Relaxed structures: Pm-3m BaMoO3(100) on Im-3m W(100)

5 cells of BaMoO3(100) on 8 of W(100), with [02-1] along [01-1]; the film is strained by −0.9% and −0.9% in the plane and +0.8% along its normal. The learned potential PET-MAD placed the film on the substrate, for up to three pairs of terminations. DFT then relaxed up to 6 Å on each side of the interface, with the rest of the substrate held and the rest of the film rigid, and the same atoms of each slab alone.

The interface (15 Ba, 15 Mo, 45 O and 64 W atoms), relaxed in r2SCAN+rVV10:
139
Lattice="6.3177 6.3177 0 -6.3177 6.3177 0 0 0 38.4" pbc="T T F"
W -1.573 1.579 7.604
W -4.732 4.738 7.604
W -1.573 4.738 7.604
W 1.586 4.738 7.604
W -4.732 7.897 7.604
W -1.573 7.897 7.604
W 1.586 7.897 7.604
W -1.573 11.055 7.604
W -3.156 3.159 8.999
W 0.002 3.159 8.999
W -6.315 6.318 8.999
W -3.156 6.318 8.999
W 0.002 6.318 8.999
W 3.161 6.318 8.999
W -3.156 9.477 8.999
W 0.002 9.477 8.999
W -1.579 1.579 10.649
W 1.58 1.579 10.649
W -4.738 4.738 10.649
W -1.579 4.738 10.649
W 1.58 4.738 10.649
W 4.739 4.738 10.649
W -1.579 7.897 10.649
W 1.58 7.897 10.649
W 0 0 12.193
W -3.159 3.159 12.193
W 0 3.159 12.193
W 3.159 3.159 12.193
W -3.159 6.318 12.193
W 0 6.318 12.193
W 3.159 6.318 12.193
W 0 9.476 12.193
W -1.577 1.58 13.789
W 1.579 1.58 13.786
W -1.579 4.739 13.793
W 1.579 4.741 13.789
W 4.738 4.739 13.806
W -1.582 7.897 13.789
W 1.579 7.897 13.786
W 1.579 11.054 13.789
W -0.004 0.004 15.341
W 3.156 6.315 15.342
W -3.155 9.474 15.342
W 0.003 9.481 15.341
W -3.147 3.164 15.358
W -0.005 3.171 15.358
W -3.154 6.306 15.358
W -0.012 6.313 15.358
W -1.61 1.625 16.927
W 1.579 1.581 16.936
W 1.534 4.71 16.928
W -4.693 4.769 16.926
W -1.55 7.852 16.927
W 1.579 7.898 16.936
W -1.579 4.739 17.037
W 4.738 4.739 16.978
W -0.141 0.182 18.497
W 0.198 3.267 18.55
W -3.357 6.212 18.55
W 2.978 6.178 18.497
W -0.108 6.517 18.549
W -3.017 9.296 18.497
W 3.265 9.28 18.549
W 0.182 9.62 18.497
Mo -1.58 4.743 20.128
O -2.462 2.966 20.538
O 0.195 3.858 20.538
O 2.772 5.418 20.527
O -3.355 5.624 20.54
O -0.696 6.517 20.54
O 5.414 6.707 20.525
O -2.256 9.092 20.526
O 0.387 10.383 20.526
Mo 2.138 3.444 20.585
Mo -5.296 6.042 20.587
Mo 3.439 7.342 20.586
Mo -0.28 8.459 20.586
O 1.58 1.584 21.01
O 1.58 7.901 21.01
Ba 4.739 4.742 22.547
Ba -0.356 2.227 22.653
Ba 0.936 5.965 22.653
Ba -2.802 7.258 22.653
Ba 2.224 9.837 22.652
O 2.271 3.559 22.771
O -1.579 4.742 22.765
O -5.43 5.926 22.771
O 3.555 7.21 22.771
O -0.395 8.593 22.771
O 1.58 1.584 24.731
Mo -1.579 4.743 24.747
O 1.58 7.902 24.731
O -2.221 2.848 24.76
Mo 2.221 3.479 24.755
O 0.316 4.1 24.76
O -3.474 5.385 24.759
O 2.846 5.375 24.78
Mo -5.379 6.006 24.755
O -0.936 6.638 24.76
O 5.371 6.635 24.78
Mo 3.475 7.261 24.755
Mo -0.315 8.543 24.755
O -2.212 9.168 24.779
O 0.314 10.428 24.78
Ba -0.318 2.214 26.765
O 2.213 3.481 26.763
O -1.578 4.744 26.763
Ba 4.736 4.741 26.765
O -5.368 6.008 26.763
Ba 0.946 6.004 26.765
Ba -2.845 7.268 26.765
O 3.477 7.271 26.763
O -0.314 8.535 26.763
Ba 2.209 9.795 26.765
O 1.582 1.582 28.83
O -2.209 2.845 28.83
Mo 2.212 3.478 28.81
O 0.317 4.109 28.828
Mo -1.579 4.742 28.81
O -3.474 5.373 28.828
O 2.845 5.372 28.83
Mo -5.37 6.005 28.81
O -0.945 6.636 28.83
O 5.371 6.636 28.828
Mo 3.475 7.269 28.81
O 1.58 7.9 28.828
Mo -0.316 8.532 28.81
O -2.21 9.163 28.828
O 0.318 10.426 28.83
Ba -0.315 2.215 30.769
O 2.214 3.476 30.835
O -1.577 4.739 30.835
Ba 4.739 4.743 30.769
O -5.367 6.003 30.835
Ba 0.949 6.006 30.769
Ba -2.842 7.27 30.769
O 3.477 7.266 30.835
O -0.313 8.53 30.835
Ba 2.212 9.797 30.769

The strained slab of Pm-3m BaMoO3(100) alone (15 Ba, 15 Mo and 45 O atoms), relaxed in r2SCAN+rVV10:
75
Lattice="6.3177 6.3177 0 -6.3177 6.3177 0 0 0 24" pbc="T T F"
O 1.581 1.589 6.953
O -2.209 2.852 6.953
Mo 2.212 3.483 7.032
O 0.317 4.115 6.953
Mo -1.579 4.746 7.032
O -3.474 5.379 6.953
O 2.845 5.379 6.953
Mo -5.369 6.01 7.032
O -0.946 6.643 6.953
O 5.371 6.642 6.953
Mo 3.475 7.273 7.032
O 1.58 7.906 6.953
Mo -0.315 8.537 7.032
O -2.21 9.169 6.953
O 0.318 10.433 6.953
Ba -0.315 2.22 8.907
Ba 4.739 4.747 8.907
Ba 0.948 6.011 8.907
Ba -2.842 7.274 8.907
Ba 2.212 9.801 8.906
O 2.213 3.483 8.992
O -1.578 4.747 8.992
O -5.369 6.01 8.992
O 3.476 7.274 8.992
O -0.314 8.538 8.992
O 1.581 1.588 11
O -2.21 2.852 11
Mo 2.212 3.483 11.015
O 0.317 4.115 11
Mo -1.578 4.747 11.015
O -3.474 5.378 11
O 2.844 5.379 11
Mo -5.369 6.01 11.015
O -0.946 6.642 11
O 5.371 6.642 11
Mo 3.476 7.274 11.015
O 1.581 7.905 11
Mo -0.315 8.537 11.015
O -2.21 9.169 11
O 0.317 10.433 11
Ba -0.317 2.218 13.002
O 2.214 3.485 12.999
O -1.577 4.748 12.999
Ba 4.737 4.745 13.002
O -5.367 6.012 12.999
Ba 0.946 6.008 13.002
Ba -2.844 7.272 13.002
O 3.477 7.275 12.999
O -0.313 8.539 12.999
Ba 2.21 9.799 13.002
Mo 2.212 3.482 15.046
Mo -1.578 4.746 15.046
Mo -5.369 6.009 15.046
Mo 3.476 7.273 15.046
Mo -0.315 8.536 15.046
O 1.583 1.585 15.066
O -2.208 2.849 15.066
O 0.318 4.113 15.065
O -3.473 5.377 15.065
O 2.846 5.376 15.066
O -0.944 6.64 15.066
O 5.372 6.64 15.065
O 1.581 7.904 15.065
O -2.209 9.167 15.065
O 0.319 10.43 15.066
Ba -0.314 2.219 17.006
Ba 4.74 4.747 17.006
Ba 0.95 6.01 17.006
Ba -2.841 7.274 17.006
Ba 2.213 9.801 17.006
O 2.215 3.48 17.072
O -1.576 4.743 17.072
O -5.367 6.007 17.072
O 3.478 7.27 17.072
O -0.312 8.534 17.072
